Relaxed surfaces of LiNiSi (Pnma)

Miller indices refer to the conventional cell with roughly a = 6.3 Å, b = 3.9 Å, c = 6.3 Å. A slab's termination, or an adsorbate's site, needn't be the most stable one. Unless it was free, the lattice is the bulk crystal's, which may come from another functional.

A (101) slab (12 Li, 12 Ni and 12 Si atoms), relaxed in r2SCAN:
36
Lattice="3.9158 0 0 0 9.0399 0 0 0 26.3336" pbc="T T F"
Li 0.979 1.536 7.136
Li 2.937 6.271 7.287
Si 0.979 4.151 7.414
Ni 2.937 8.825 8.103
Si 0.979 7.797 8.248
Ni 2.937 3.864 8.381
Ni 0.979 5.654 8.994
Si 2.937 1.748 9.12
Ni 0.979 0.671 9.511
Li 0.979 3.309 10.137
Si 2.937 5.279 10.122
Li 2.937 8.11 10.409
Li 0.979 6.63 11.514
Si 0.979 0.491 11.721
Li 2.937 2.487 11.849
Ni 2.937 5.085 12.344
Ni 2.937 0.142 12.856
Si 0.979 4.015 12.888
Si 2.937 7.033 13.445
Ni 0.979 1.866 13.477
Ni 0.979 5.963 13.99
Li 0.979 8.562 14.485
Si 2.937 1.517 14.612
Li 2.937 4.419 14.82
Li 0.979 2.939 15.925
Si 0.979 5.769 16.211
Li 2.937 7.739 16.197
Ni 2.937 1.337 16.823
Si 0.979 0.26 17.214
Ni 2.937 5.395 17.339
Ni 0.979 7.184 17.953
Si 2.937 3.251 18.086
Ni 0.979 2.223 18.23
Si 2.937 6.897 18.919
Li 0.979 4.777 19.046
Li 2.937 0.473 19.197
